Relaxed point defects in CdZnSn2O6 (P-1)

Each is one defect in a periodic cell, named by the atoms that it adds and removes. Nearby atoms may have rearranged, and its site needn't be the most stable one. Unless it was free, the lattice is the bulk crystal's, which may come from another functional.

O in place of one Cd atom (Cd7O49Sn16Zn8, charge +2), loosely relaxed in r2SCAN:
80
Lattice="-10.8493 0.0003 -0.0003 -5.3267 -9.4525 -0.0004 4.1386 -3.4335 9.8127" pbc="T T T"
Zn -14.055 -7.998 0.706
Zn -8.564 -8.044 0.743
Zn -11.408 -3.398 0.743
Zn -5.992 -3.249 0.663
O -4.325 -6.274 1.144
O -9.673 -6.335 1.167
O -1.676 -1.704 1.201
O -7.08 -1.604 1.186
O -6.938 -4.843 1.28
O -4.18 -3.099 1.303
O -14.967 -9.606 1.359
O -9.508 -9.614 1.394
O -12.25 -7.94 1.35
O -9.621 -3.19 1.382
O -6.705 -7.962 1.474
O -12.367 -5.016 1.495
Sn -3.39 -4.723 2.133
Sn -5.955 -9.703 2.152
Sn -11.368 -9.579 2.24
Sn -8.728 -4.794 2.253
Sn -11.317 -6.497 2.436
Sn -6.042 -6.281 2.387
Sn -8.765 -1.682 2.54
Sn -3.358 -1.668 2.578
O -12.958 -9.797 3.538
O -10.718 -8.061 3.542
O -4.718 -7.799 3.528
O -7.744 -6.191 3.492
O -10.364 -5.087 3.544
O -4.927 -4.983 3.497
O -2.656 -3.395 3.544
O 0.302 -1.423 3.544
O -7.482 -9.735 3.556
O -2.782 -6.598 3.574
O -8.101 -3.333 3.584
O -5.116 -1.454 3.567
O -3.472 -7.663 4.028
Cd -8.695 -8.014 4.446
Cd -0.582 -3.299 4.436
Cd -6.068 -3.258 4.481
Cd -5.952 -9.635 5.446
Cd -11.547 -9.549 5.391
Cd -8.767 -4.87 5.435
Cd -3.359 -4.853 5.467
O -7.099 -7.873 6.249
O -1.286 -4.846 6.213
O -12.339 -11.454 6.307
O -6.923 -11.457 6.269
O -9.425 -9.576 6.256
O -3.985 -9.627 6.301
O -1.643 -7.83 6.303
O -9.644 -6.708 6.288
O -4.276 -6.639 6.295
O -6.739 -4.85 6.297
O -4.479 -3.141 6.289
O 0.962 -3.138 6.288
Sn -8.686 -11.195 7.288
Sn -3.256 -11.215 7.335
Sn -6.023 -6.484 7.332
Sn -0.571 -6.47 7.305
Sn -3.31 -8.067 7.449
Sn -8.741 -8.091 7.55
Sn -6.104 -3.351 7.608
Sn -0.674 -3.356 7.566
O -7.885 -9.691 8.493
O -2.488 -9.673 8.491
O -5.109 -7.967 8.468
O 0.327 -7.938 8.532
O -5.279 -4.958 8.548
O 0.17 -4.957 8.494
O -2.497 -3.24 8.475
O -10.408 -11.263 8.609
O -4.975 -11.309 8.643
O -7.742 -6.595 8.643
O -2.33 -6.524 8.565
O 2.934 -3.246 8.558
Zn -0.642 -9.56 8.938
Zn -6.016 -9.594 8.977
Zn -3.419 -4.871 9.012
Zn 2.005 -4.895 9.029

O in place of one Cd atom (Cd7O49Sn16Zn8, charge -2), loosely relaxed in r2SCAN:
80
Lattice="-10.8493 0.0003 -0.0003 -5.3267 -9.4525 -0.0004 4.1386 -3.4335 9.8127" pbc="T T T"
Zn -11.334 -3.285 0.743
Zn -5.978 -3.314 0.723
Zn -8.575 -8.004 0.803
O -4.289 -6.193 1.11
O -9.695 -6.34 1.215
O -7.057 -1.622 1.189
O -1.656 -1.622 1.162
O -9.568 -9.602 1.31
O -12.257 -7.897 1.347
O -12.255 -4.889 1.268
O -6.9 -4.913 1.316
O -9.523 -3.198 1.346
O -4.137 -3.149 1.254
O -15.025 -9.669 1.371
O -6.717 -7.917 1.363
Zn -14.178 -7.93 1.504
Sn -11.4 -9.527 2.236
Sn -3.244 -4.731 2.179
Sn -5.994 -9.628 2.253
Sn -8.687 -4.817 2.261
Sn -11.443 -6.397 2.523
Sn -5.946 -6.344 2.505
Sn -3.404 -1.665 2.478
Sn -8.777 -1.689 2.568
O -4.344 -7.514 3.36
O -12.971 -9.792 3.513
O -7.625 -9.774 3.517
O -10.697 -8.028 3.53
O -7.732 -6.188 3.52
O -2.333 -6.043 3.452
O -4.92 -4.874 3.473
O -2.626 -3.25 3.485
O 0.263 -1.538 3.529
O -5.123 -1.423 3.516
O -10.302 -5.04 3.556
O -8.06 -3.338 3.589
O -5.627 -8.227 3.759
Cd -8.672 -8.022 4.425
Cd -0.645 -3.347 4.441
Cd -6.001 -3.228 4.453
Cd -11.567 -9.533 5.341
Cd -3.321 -5.106 5.287
Cd -8.731 -4.862 5.408
Cd -5.908 -9.649 5.486
O -12.302 -11.469 6.283
O -6.898 -11.453 6.283
O -3.938 -9.664 6.337
O -9.43 -9.597 6.254
O -7.106 -7.884 6.286
O -1.631 -7.824 6.312
O -9.632 -6.701 6.286
O -6.717 -4.874 6.303
O -1.276 -4.849 6.261
O -4.394 -3.24 6.262
O 0.997 -3.148 6.312
O -4.279 -6.7 6.365
Sn -8.686 -11.242 7.297
Sn -6.008 -6.5 7.35
Sn -0.555 -6.477 7.322
Sn -3.202 -11.227 7.355
Sn -8.727 -8.108 7.548
Sn -3.29 -8.096 7.47
Sn -6.03 -3.371 7.579
Sn -0.645 -3.349 7.574
O -7.853 -9.715 8.443
O -2.402 -9.68 8.48
O -5.103 -8.008 8.496
O 0.344 -7.959 8.5
O 0.21 -4.959 8.495
O -2.448 -3.264 8.49
O 2.989 -3.265 8.51
O -10.376 -11.305 8.556
O -7.728 -6.569 8.618
O -2.305 -6.55 8.6
O -5.256 -4.982 8.558
O -4.944 -11.308 8.658
Zn -0.539 -9.645 8.976
Zn 2.047 -4.879 9.017
Zn -6.034 -9.607 9.054
Zn -3.404 -4.863 9.056

O in place of one Cd atom (Cd7O49Sn16Zn8, charge +1, atomic moments summing to 0.9 μB), loosely relaxed in r2SCAN:
80
Lattice="-10.8493 0.0003 -0.0003 -5.3267 -9.4525 -0.0004 4.1386 -3.4335 9.8127" pbc="T T T"
Zn -14.046 -8.007 0.732
Zn -11.405 -3.398 0.741
Zn -5.986 -3.261 0.668
Zn -8.569 -8.039 0.75
O -4.331 -6.27 1.147
O -9.683 -6.339 1.179
O -1.657 -1.69 1.199
O -7.069 -1.619 1.174
O -12.221 -7.96 1.328
O -6.946 -4.849 1.283
O -4.162 -3.106 1.286
O -14.958 -9.618 1.361
O -9.505 -9.616 1.389
O -9.621 -3.194 1.392
O -6.705 -7.95 1.479
O -12.365 -5.015 1.478
Sn -3.385 -4.728 2.148
Sn -5.937 -9.678 2.159
Sn -11.369 -9.594 2.247
Sn -8.732 -4.802 2.259
Sn -11.352 -6.506 2.44
Sn -6.038 -6.276 2.407
Sn -8.749 -1.682 2.544
Sn -3.345 -1.675 2.56
O -12.934 -9.83 3.543
O -7.473 -9.732 3.546
O -10.717 -8.065 3.54
O -2.73 -6.539 3.537
O -7.752 -6.201 3.5
O -10.38 -5.101 3.539
O -4.941 -4.955 3.485
O -2.64 -3.387 3.535
O 0.309 -1.425 3.541
O -4.728 -7.771 3.554
O -8.11 -3.348 3.59
O -5.082 -1.457 3.565
O -3.425 -7.666 3.953
Cd -8.701 -8.027 4.447
Cd -0.58 -3.302 4.437
Cd -6.065 -3.237 4.474
Cd -11.574 -9.551 5.384
Cd -5.944 -9.614 5.444
Cd -8.767 -4.869 5.432
Cd -3.375 -4.884 5.46
O -1.288 -4.844 6.217
O -12.344 -11.457 6.324
O -6.921 -11.447 6.265
O -9.436 -9.576 6.255
O -3.992 -9.632 6.302
O -7.11 -7.866 6.257
O -1.65 -7.831 6.303
O -9.65 -6.707 6.289
O -4.288 -6.638 6.324
O -6.749 -4.848 6.302
O -4.483 -3.14 6.29
O 0.961 -3.138 6.293
Sn -8.69 -11.197 7.285
Sn -3.26 -11.205 7.338
Sn -6.021 -6.476 7.34
Sn -0.579 -6.466 7.309
Sn -3.329 -8.067 7.441
Sn -8.748 -8.097 7.551
Sn -6.102 -3.354 7.61
Sn -0.679 -3.352 7.567
O -7.888 -9.694 8.487
O -2.493 -9.664 8.491
O -5.126 -7.972 8.476
O 0.321 -7.94 8.523
O 0.174 -4.952 8.489
O -2.503 -3.248 8.462
O -10.405 -11.266 8.623
O -4.982 -11.305 8.646
O -7.752 -6.594 8.643
O -2.327 -6.531 8.569
O -5.29 -4.952 8.555
O 2.93 -3.238 8.557
Zn -0.645 -9.562 8.94
Zn -6.027 -9.594 8.992
Zn -3.426 -4.876 9.012
Zn 2.008 -4.889 9.028

O in place of one Cd atom (Cd7O49Sn16Zn8, charge -1, atomic moments summing to 0.9 μB), loosely relaxed in r2SCAN:
80
Lattice="-10.8493 0.0003 -0.0003 -5.3267 -9.4525 -0.0004 4.1386 -3.4335 9.8127" pbc="T T T"
Zn -11.378 -3.321 0.737
Zn -5.971 -3.269 0.73
Zn -8.633 -8.009 0.8
Zn -14.079 -7.999 0.866
O -9.729 -6.332 1.219
O -4.323 -6.299 1.181
O -7.065 -1.603 1.172
O -1.656 -1.629 1.176
O -15.004 -9.645 1.335
O -12.225 -7.916 1.329
O -12.307 -4.918 1.292
O -6.947 -4.868 1.29
O -4.149 -3.18 1.329
O -9.554 -9.623 1.351
O -6.772 -7.927 1.37
O -9.577 -3.178 1.365
Sn -5.968 -9.603 2.188
Sn -11.393 -9.54 2.249
Sn -3.269 -4.776 2.236
Sn -8.741 -4.806 2.256
Sn -6.038 -6.315 2.416
Sn -11.481 -6.415 2.545
Sn -8.768 -1.676 2.549
Sn -3.372 -1.661 2.519
O -12.949 -9.83 3.531
O -7.534 -9.711 3.522
O -10.72 -8.035 3.543
O -7.766 -6.202 3.5
O -2.344 -6.045 3.53
O -4.941 -5.001 3.501
O -2.638 -3.261 3.534
O -5.102 -1.434 3.548
O 0.277 -1.444 3.528
O -5.26 -7.985 3.626
O -3.853 -7.953 3.579
O -10.335 -5.034 3.562
O -8.07 -3.34 3.573
Cd -8.715 -8.024 4.44
Cd -6.003 -3.26 4.448
Cd -0.624 -3.304 4.442
Cd -5.912 -9.598 5.434
Cd -11.594 -9.534 5.355
Cd -3.299 -5.056 5.36
Cd -8.752 -4.867 5.407
O -12.304 -11.459 6.318
O -6.889 -11.433 6.279
O -3.962 -9.66 6.333
O -9.45 -9.594 6.266
O -7.117 -7.877 6.263
O -1.635 -7.826 6.333
O -9.643 -6.705 6.303
O -4.289 -6.689 6.344
O -6.733 -4.859 6.295
O -1.262 -4.838 6.275
O -4.421 -3.207 6.281
O 0.994 -3.145 6.315
Sn -8.679 -11.224 7.278
Sn -6.016 -6.491 7.337
Sn -0.565 -6.471 7.339
Sn -3.217 -11.22 7.362
Sn -3.311 -8.085 7.463
Sn -8.742 -8.11 7.556
Sn -6.05 -3.364 7.588
Sn -0.65 -3.342 7.582
O -7.872 -9.712 8.454
O -2.442 -9.671 8.495
O -5.124 -7.998 8.485
O 0.336 -7.952 8.532
O -5.264 -4.972 8.546
O 0.196 -4.954 8.516
O -2.471 -3.251 8.476
O 2.981 -3.257 8.533
O -10.374 -11.296 8.635
O -7.735 -6.572 8.609
O -2.312 -6.546 8.606
O -4.961 -11.304 8.661
Zn -0.598 -9.59 8.997
Zn -3.405 -4.876 9.023
Zn 2.035 -4.88 9.021
Zn -6.048 -9.598 9.056

O in place of one Zn atom (Cd8O49Sn16Zn7, charge +2), loosely relaxed in r2SCAN:
80
Lattice="-10.8493 0.0003 -0.0003 -5.3267 -9.4525 -0.0004 4.1386 -3.4335 9.8127" pbc="T T T"
Zn -5.924 -3.385 0.69
Zn -11.374 -3.279 0.747
Zn -8.663 -8.024 0.754
O -14.088 -8.302 0.928
O -12.78 -8.268 1.116
O -14.717 -9.496 1.192
O -9.821 -6.332 1.201
O -4.457 -6.123 1.198
O -7.047 -1.686 1.237
O -1.602 -1.564 1.21
O -9.574 -9.649 1.344
O -6.82 -7.913 1.304
O -12.335 -4.894 1.316
O -6.945 -4.91 1.318
O -4.14 -3.148 1.35
O -9.549 -3.187 1.363
Sn -8.722 -4.842 2.247
Sn -3.324 -4.791 2.23
Sn -11.356 -9.68 2.283
Sn -6.034 -9.485 2.269
Sn -6.04 -6.375 2.504
Sn -3.339 -1.688 2.544
Sn -11.454 -6.249 2.56
Sn -8.684 -1.814 2.603
O -10.871 -8.007 3.319
O 0.36 -1.365 3.377
O -12.996 -9.785 3.535
O -5.286 -8.033 3.494
O -7.83 -6.234 3.507
O -2.402 -6.218 3.458
O -2.606 -3.327 3.542
O -7.585 -9.756 3.593
O -10.326 -4.954 3.586
O -4.913 -5.029 3.589
O -8.036 -3.407 3.626
O -5.082 -1.438 3.619
Cd -8.783 -8.03 4.416
Cd -3.278 -8.028 4.431
Cd -5.982 -3.314 4.466
Cd -0.593 -3.193 4.451
Cd -8.739 -4.873 5.447
Cd -3.327 -4.897 5.395
Cd -11.441 -9.628 5.513
Cd -6.024 -9.545 5.465
O -12.354 -11.491 6.239
O -9.355 -9.555 6.221
O -3.958 -9.577 6.244
O -1.693 -7.843 6.227
O -9.676 -6.731 6.23
O -6.897 -11.431 6.295
O -7.12 -7.824 6.287
O -4.236 -6.719 6.295
O -6.692 -4.861 6.286
O -1.299 -4.835 6.26
O -4.418 -3.164 6.29
O 0.96 -3.106 6.254
Sn -8.673 -11.189 7.3
Sn -3.241 -11.2 7.306
Sn -5.99 -6.476 7.334
Sn -0.577 -6.475 7.28
Sn -8.743 -8.067 7.571
Sn -3.299 -8.081 7.566
Sn -6.079 -3.355 7.569
Sn -0.646 -3.352 7.577
O -2.415 -9.685 8.442
O 0.281 -7.971 8.443
O -10.437 -11.217 8.452
O -7.892 -9.685 8.483
O -5.111 -7.964 8.499
O 0.212 -4.965 8.465
O -2.455 -3.224 8.531
O 2.952 -3.243 8.481
O -4.966 -11.276 8.617
O -7.733 -6.544 8.624
O -2.296 -6.547 8.592
O -5.242 -4.944 8.552
Zn -6.049 -9.575 9.002
Zn -3.379 -4.872 9.05
Zn -0.573 -9.633 9.096
Zn 2.031 -4.855 9.057

O in place of one Zn atom (Cd8O49Sn16Zn7, charge -2), loosely relaxed in r2SCAN:
80
Lattice="-10.8493 0.0003 -0.0003 -5.3267 -9.4525 -0.0004 4.1386 -3.4335 9.8127" pbc="T T T"
O -15.688 -9.557 0.613
Zn -8.752 -8.013 0.747
Zn -5.958 -3.301 0.681
Zn -11.396 -3.271 0.793
O -14.323 -9.624 1.154
O -9.705 -6.268 1.184
O -4.431 -6.19 1.229
O -1.718 -1.642 1.221
O -11.985 -7.933 1.273
O -12.324 -4.886 1.332
O -6.928 -1.654 1.311
O -9.525 -9.659 1.382
O -6.979 -7.851 1.411
O -6.937 -4.85 1.361
O -9.559 -3.155 1.359
O -4.16 -3.204 1.364
Sn -6.068 -9.487 2.21
Sn -3.306 -4.838 2.247
Sn -11.339 -9.492 2.315
Sn -8.733 -4.793 2.266
Sn -11.461 -6.424 2.481
Sn -6.04 -6.36 2.5
Sn -3.384 -1.714 2.547
Sn -8.704 -1.689 2.569
O 0.327 -1.361 3.417
O -5.318 -8.041 3.489
O -2.359 -6.169 3.528
O -10.365 -5.016 3.525
O -12.968 -9.755 3.617
O -7.578 -9.786 3.584
O -10.716 -8 3.645
O -7.789 -6.123 3.579
O -4.911 -5.036 3.61
O -8.095 -3.318 3.616
O -2.636 -3.331 3.561
O -5.108 -1.425 3.599
Cd -8.666 -7.992 4.405
Cd -3.269 -7.999 4.355
Cd -6.012 -3.292 4.42
Cd -0.587 -3.242 4.368
Cd -5.991 -9.572 5.396
Cd -8.745 -4.851 5.432
Cd -3.321 -4.875 5.448
Cd -11.395 -9.614 5.473
O -12.36 -11.473 6.228
O -6.897 -11.434 6.235
O -9.307 -9.522 6.199
O -1.667 -7.857 6.229
O -4.214 -6.758 6.237
O -1.256 -4.864 6.238
O -4.445 -3.119 6.199
O 0.947 -3.101 6.22
O -3.958 -9.573 6.258
O -7.073 -7.816 6.264
O -9.634 -6.673 6.312
O -6.703 -4.849 6.279
Sn -8.681 -11.183 7.265
Sn -3.246 -11.201 7.281
Sn -5.941 -6.458 7.304
Sn -0.571 -6.495 7.314
Sn -0.665 -3.355 7.533
Sn -3.262 -8.075 7.563
Sn -8.701 -8.05 7.559
Sn -6.071 -3.329 7.578
O -10.397 -11.228 8.415
O -7.838 -9.664 8.422
O -2.404 -9.712 8.448
O -5.115 -4.937 8.391
O 2.895 -3.275 8.406
O -2.469 -3.213 8.422
O -5.092 -7.966 8.476
O 0.332 -8.007 8.462
O 0.199 -4.946 8.478
O -4.986 -11.276 8.585
O -2.229 -6.621 8.585
O -7.682 -6.535 8.626
Zn -6.046 -9.561 9.05
Zn -0.532 -9.695 9.127
Zn 2.02 -4.869 9.073
Zn -3.629 -4.327 9.474

O in place of one Zn atom (Cd8O49Sn16Zn7, charge +1, atomic moments summing to 0.9 μB), loosely relaxed in r2SCAN:
80
Lattice="-10.8493 0.0003 -0.0003 -5.3267 -9.4525 -0.0004 4.1386 -3.4335 9.8127" pbc="T T T"
Zn -5.931 -3.389 0.689
Zn -11.388 -3.284 0.747
Zn -8.665 -8.027 0.75
O -14.066 -8.285 1.063
O -14.706 -9.527 1.246
O -12.732 -8.243 1.219
O -9.832 -6.338 1.196
O -4.472 -6.099 1.181
O -7.044 -1.69 1.245
O -1.596 -1.555 1.197
O -9.584 -9.644 1.346
O -6.825 -7.913 1.299
O -12.345 -4.901 1.312
O -6.973 -4.899 1.31
O -4.144 -3.139 1.337
O -9.567 -3.179 1.368
Sn -8.74 -4.839 2.248
Sn -3.342 -4.793 2.225
Sn -11.363 -9.683 2.302
Sn -6.016 -9.475 2.264
Sn -6.038 -6.364 2.485
Sn -11.474 -6.27 2.549
Sn -3.337 -1.687 2.532
Sn -8.698 -1.796 2.605
O -10.862 -8.008 3.334
O 0.345 -1.369 3.398
O -5.285 -8.02 3.49
O -7.832 -6.23 3.495
O -2.41 -6.208 3.469
O -2.604 -3.322 3.52
O -12.987 -9.807 3.571
O -7.584 -9.747 3.571
O -10.345 -4.965 3.576
O -4.925 -5.022 3.592
O -8.054 -3.401 3.62
O -5.071 -1.443 3.619
Cd -8.78 -8.025 4.413
Cd -3.276 -8.032 4.432
Cd -5.991 -3.312 4.465
Cd -0.605 -3.203 4.451
Cd -8.734 -4.864 5.446
Cd -3.328 -4.893 5.401
Cd -11.43 -9.646 5.547
Cd -6.033 -9.556 5.458
O -12.373 -11.502 6.219
O -9.334 -9.551 6.204
O -3.966 -9.577 6.245
O -1.687 -7.847 6.227
O -9.666 -6.726 6.227
O -6.905 -11.433 6.284
O -7.106 -7.822 6.285
O -4.23 -6.727 6.292
O -6.699 -4.86 6.29
O -1.287 -4.847 6.251
O -4.418 -3.167 6.255
O 0.956 -3.108 6.253
Sn -8.686 -11.204 7.311
Sn -3.238 -11.205 7.299
Sn -5.982 -6.467 7.332
Sn -0.569 -6.477 7.278
Sn -8.734 -8.072 7.561
Sn -3.296 -8.084 7.567
Sn -0.652 -3.35 7.569
Sn -6.064 -3.342 7.567
O -10.431 -11.223 8.425
O -2.416 -9.689 8.436
O 0.29 -7.969 8.44
O -7.882 -9.683 8.47
O -5.108 -7.963 8.505
O 0.218 -4.962 8.461
O -5.23 -4.949 8.536
O -2.445 -3.234 8.514
O 2.955 -3.242 8.473
O -4.965 -11.274 8.615
O -7.73 -6.547 8.623
O -2.295 -6.543 8.589
Zn -6.05 -9.578 8.999
Zn 2.044 -4.852 9.032
Zn -0.552 -9.658 9.075
Zn -3.379 -4.85 9.058

O in place of one Zn atom (Cd8O49Sn16Zn7, charge -1, atomic moments summing to 0.8 μB), loosely relaxed in r2SCAN:
80
Lattice="-10.8493 0.0003 -0.0003 -5.3267 -9.4525 -0.0004 4.1386 -3.4335 9.8127" pbc="T T T"
O -15.548 -9.241 0.72
Zn -8.701 -8.013 0.74
Zn -5.936 -3.333 0.729
Zn -11.387 -3.277 0.794
O -14.327 -9.661 1.011
O -9.706 -6.299 1.189
O -4.425 -6.193 1.229
O -1.652 -1.589 1.223
O -12.074 -7.913 1.284
O -12.312 -4.884 1.342
O -4.131 -3.192 1.338
O -6.984 -1.665 1.27
O -9.518 -9.648 1.373
O -6.919 -7.881 1.394
O -6.94 -4.87 1.352
O -9.542 -3.155 1.362
Sn -3.298 -4.832 2.234
Sn -11.362 -9.483 2.252
Sn -6.096 -9.488 2.3
Sn -8.737 -4.826 2.259
Sn -11.469 -6.434 2.487
Sn -6.028 -6.362 2.504
Sn -3.392 -1.707 2.539
Sn -8.674 -1.746 2.594
O 0.352 -1.362 3.385
O -5.324 -8.038 3.531
O -2.365 -6.156 3.541
O -10.366 -5.023 3.525
O -2.63 -3.317 3.544
O -5.147 -1.425 3.548
O -7.606 -9.801 3.629
O -13.001 -9.745 3.56
O -10.74 -8.024 3.634
O -7.789 -6.158 3.558
O -4.908 -5.024 3.596
O -8.081 -3.366 3.628
Cd -8.703 -7.991 4.431
Cd -3.267 -7.993 4.385
Cd -5.994 -3.293 4.424
Cd -0.594 -3.249 4.381
Cd -11.399 -9.593 5.447
Cd -8.753 -4.861 5.429
Cd -3.307 -4.881 5.413
Cd -6.012 -9.56 5.467
O -12.359 -11.458 6.205
O -3.953 -9.559 6.249
O -9.325 -9.533 6.22
O -1.253 -4.852 6.24
O -4.426 -3.142 6.213
O 0.96 -3.088 6.222
O -6.903 -11.433 6.251
O -7.104 -7.809 6.279
O -1.684 -7.838 6.264
O -9.647 -6.68 6.31
O -4.227 -6.729 6.274
O -6.706 -4.843 6.273
Sn -8.683 -11.192 7.301
Sn -3.231 -11.187 7.284
Sn -5.976 -6.458 7.315
Sn -0.576 -6.472 7.32
Sn -6.061 -3.316 7.544
Sn -0.647 -3.341 7.537
Sn -8.733 -8.058 7.579
Sn -3.286 -8.068 7.579
O -10.415 -11.212 8.402
O -7.85 -9.665 8.437
O 2.931 -3.254 8.423
O -2.454 -3.246 8.433
O -2.415 -9.688 8.457
O -5.112 -7.962 8.487
O 0.293 -7.979 8.475
O -5.205 -4.941 8.468
O 0.209 -4.936 8.481
O -4.97 -11.266 8.586
O -7.709 -6.537 8.639
O -2.3 -6.527 8.612
Zn -0.535 -9.693 9.122
Zn -6.06 -9.564 9.067
Zn 2.033 -4.849 9.065
Zn -3.413 -4.749 9.164

O in place of one Sn atom (Cd8O49Sn15Zn8, charge +2, atomic moments summing to 3.5 μB), loosely relaxed in r2SCAN:
80
Lattice="-10.8493 0.0003 -0.0003 -5.3267 -9.4525 -0.0004 4.1386 -3.4335 9.8127" pbc="T T T"
Zn -14.044 -8.02 0.779
Zn -11.378 -3.306 0.762
Zn -5.958 -3.307 0.758
Zn -8.651 -8.049 0.865
O -9.711 -6.328 1.218
O -4.276 -6.326 1.216
O -7.089 -1.595 1.232
O -1.637 -1.628 1.206
O -14.984 -9.653 1.295
O -9.588 -9.675 1.321
O -12.206 -7.898 1.308
O -6.784 -7.895 1.303
O -12.307 -4.909 1.339
O -9.544 -3.197 1.307
O -4.133 -3.205 1.339
O -6.863 -4.874 1.384
Sn -11.408 -9.524 2.237
Sn -5.945 -9.533 2.204
Sn -8.701 -4.79 2.256
Sn -3.273 -4.809 2.259
Sn -11.45 -6.397 2.534
Sn -5.997 -6.401 2.526
Sn -8.802 -1.664 2.519
Sn -3.378 -1.679 2.517
O -7.596 -9.71 3.487
O -5.278 -8.055 3.544
O -10.734 -8.042 3.532
O -7.768 -6.152 3.53
O -5.168 -1.445 3.542
O -13.049 -9.704 3.576
O -2.351 -6.158 3.561
O -10.325 -5.025 3.553
O -4.89 -5.035 3.569
O -8.115 -3.281 3.588
O -2.656 -3.29 3.568
O 0.286 -1.409 3.56
Cd -8.713 -7.962 4.383
Cd -6.059 -3.316 4.381
Cd -0.595 -3.28 4.372
Cd -3.273 -7.957 4.532
Cd -11.366 -9.667 5.345
Cd -6.12 -9.604 5.323
Cd -8.811 -4.823 5.405
Cd -3.311 -4.743 5.385
O -4.275 -6.629 6.098
O -9.346 -9.55 6.224
O -1.651 -7.957 6.167
O -7.108 -7.825 6.219
O -6.741 -4.774 6.227
O -1.271 -4.85 6.216
O -4.501 -3.066 6.248
O -6.909 -11.441 6.278
O -9.655 -6.692 6.269
O 0.963 -3.056 6.309
O -12.389 -11.351 6.388
O -4.154 -9.475 6.628
Sn -0.628 -6.526 7.2
Sn -6.008 -6.423 7.179
Sn -8.682 -11.182 7.29
Sn -3.253 -11.264 7.465
Sn -8.729 -8.053 7.538
O -3.975 -8.419 7.593
Sn -0.683 -3.37 7.562
Sn -6.073 -3.32 7.582
O -5.171 -8.163 8.277
O 0.254 -7.99 8.403
O -5.196 -4.995 8.409
O 0.223 -5.005 8.419
O -7.915 -9.667 8.469
O 2.973 -3.319 8.544
O -2.492 -3.228 8.465
O -10.378 -11.279 8.624
O -7.662 -6.58 8.584
O -4.987 -11.35 8.69
O -2.099 -6.281 8.693
O -2.438 -9.905 8.83
Zn -0.57 -9.567 9.081
Zn 2.023 -4.924 9.084
Zn -3.405 -4.835 9.071
Zn -6.165 -9.767 9.155

O in place of one Sn atom (Cd8O49Sn15Zn8, charge -2), loosely relaxed in r2SCAN:
80
Lattice="-10.8493 0.0003 -0.0003 -5.3267 -9.4525 -0.0004 4.1386 -3.4335 9.8127" pbc="T T T"
Zn -5.955 -3.343 0.646
Zn -11.382 -3.301 0.739
Zn -14.082 -8.033 0.791
Zn -8.656 -8.036 0.821
O -9.731 -6.31 1.219
O -4.279 -6.338 1.219
O -7.096 -1.588 1.224
O -1.643 -1.63 1.222
O -15.027 -9.662 1.303
O -9.593 -9.661 1.333
O -12.231 -7.908 1.309
O -12.312 -4.896 1.334
O -9.559 -3.206 1.322
O -4.137 -3.196 1.326
O -6.852 -7.937 1.407
O -6.89 -4.883 1.385
Sn -3.295 -4.806 2.25
Sn -11.421 -9.536 2.259
Sn -5.97 -9.543 2.259
Sn -8.702 -4.797 2.282
Sn -11.468 -6.397 2.532
Sn -6.011 -6.408 2.523
Sn -8.793 -1.66 2.508
Sn -3.396 -1.685 2.517
O -7.611 -9.757 3.543
O -13.06 -9.706 3.548
O -5.281 -8.06 3.544
O -10.697 -8.028 3.477
O -2.374 -6.155 3.517
O -4.937 -4.976 3.495
O -7.78 -6.151 3.552
O -10.343 -5.016 3.553
O -8.127 -3.281 3.585
O -2.656 -3.295 3.56
O -5.161 -1.443 3.551
O 0.29 -1.434 3.561
Cd -8.723 -7.966 4.413
Cd -6.073 -3.3 4.424
Cd -0.61 -3.273 4.424
Cd -3.259 -7.948 4.684
Cd -6.071 -9.562 5.377
Cd -3.301 -4.798 5.413
Cd -11.4 -9.631 5.45
Cd -8.847 -4.808 5.489
O -4.376 -6.54 5.969
O -1.546 -7.867 6.073
O -9.326 -9.573 6.246
O -7.156 -7.806 6.181
O -6.77 -4.772 6.229
O -1.233 -4.795 6.201
O -12.355 -11.439 6.308
O -6.877 -11.414 6.29
O -9.679 -6.689 6.28
O -4.462 -3.078 6.256
O 1.017 -2.984 6.324
O -4.138 -9.479 6.562
Sn -5.943 -6.43 7.114
Sn -8.648 -11.199 7.308
Sn -0.706 -6.548 7.275
Sn -3.185 -11.163 7.504
Sn -8.727 -8.031 7.531
Sn -0.611 -3.364 7.569
Sn -6.068 -3.333 7.581
O -4.012 -8.532 7.729
O -5.307 -8.159 8.211
O -5.198 -4.986 8.418
O 0.268 -4.986 8.397
O -7.924 -9.661 8.485
O 0.34 -7.959 8.485
O 2.989 -3.355 8.522
O -2.438 -3.231 8.469
O -10.324 -11.318 8.628
O -7.638 -6.58 8.582
O -2.19 -6.376 8.636
O -5.002 -11.314 8.7
O -2.318 -9.983 8.764
Zn -0.57 -9.555 9.016
Zn -3.357 -4.894 8.991
Zn 2.047 -4.941 9.042
Zn -6.149 -9.717 9.13
